Relaxed crystal structures

MgScAlO4 (C2/m), relaxed in HSE06:
{"group": "C2/m", "cell": {"a": 16.503, "b": 3.232, "c": 5.646, "beta": 95.78}, "sites": [["Mg", "4i", 0.0743, 0, 0.3574], ["Al", "4i", 0.5702, 0, 0.865], ["Sc", "4i", 0.2453, 0, 0.746], ["O", "4i", 0.1932, 0, 0.3905], ["O", "4i", 0.6831, 0, 0.9062], ["O", "4i", 0.0621, 0, 0.7056], ["O", "4i", 0.5515, 0, 0.1726]]}

BaCdAl4O8 (Imm2), relaxed in HSE06:
{"group": "Imm2", "cell": {"a": 8.066, "b": 8.989, "c": 4.987}, "sites": [["Ba", "2a", 0, 0, 0], ["Cd", "2b", 0, 0.5, 0.4323], ["Al", "8e", 0.2057, 0.3344, 0.9558], ["O", "4c", 0.1972, 0, 0.5494], ["O", "4d", 0, 0.3322, 0.0687], ["O", "8e", 0.206, 0.3256, 0.6022]]}

BaCdAl4O8 (P-31m), relaxed in HSE06:
{"group": "P-31m", "cell": {"a": 5.219, "c": 7.427}, "sites": [["Ba", "1a", 0, 0, 0], ["Cd", "1b", 0, 0, 0.5], ["Al", "4h", "1/3", "2/3", 0.2355], ["O", "2c", "1/3", "2/3", 0], ["O", "6k", 0.3514, 0, 0.3023]]}

BaCaAl4O8 (Imm2), relaxed in HSE06:
{"group": "Imm2", "cell": {"a": 8.159, "b": 9.026, "c": 5.012}, "sites": [["Ba", "2a", 0, 0, 0], ["Ca", "2b", 0, 0.5, 0.4341], ["Al", "8e", 0.2045, 0.3329, 0.9606], ["O", "4c", 0.2056, 0, 0.5633], ["O", "4d", 0, 0.3302, 0.0657], ["O", "8e", 0.2085, 0.3251, 0.6092]]}

CaLaAlO4 (C2/m), relaxed in HSE06:
{"group": "C2/m", "cell": {"a": 12.687, "b": 3.733, "c": 7.447, "beta": 106.7}, "sites": [["Ca", "4i", 0.3585, 0, 0.1756], ["La", "4i", 0.3586, 0, 0.6835], ["Al", "2a", 0, 0, 0], ["Al", "2c", 0, 0, 0.5], ["O", "4i", 0.1657, 0, 0.094], ["O", "4i", 0.1635, 0, 0.569], ["O", "2b", 0, 0.5, 0], ["O", "2d", 0, 0.5, 0.5], ["O", "4i", -0.0055, 0, 0.2467]]}
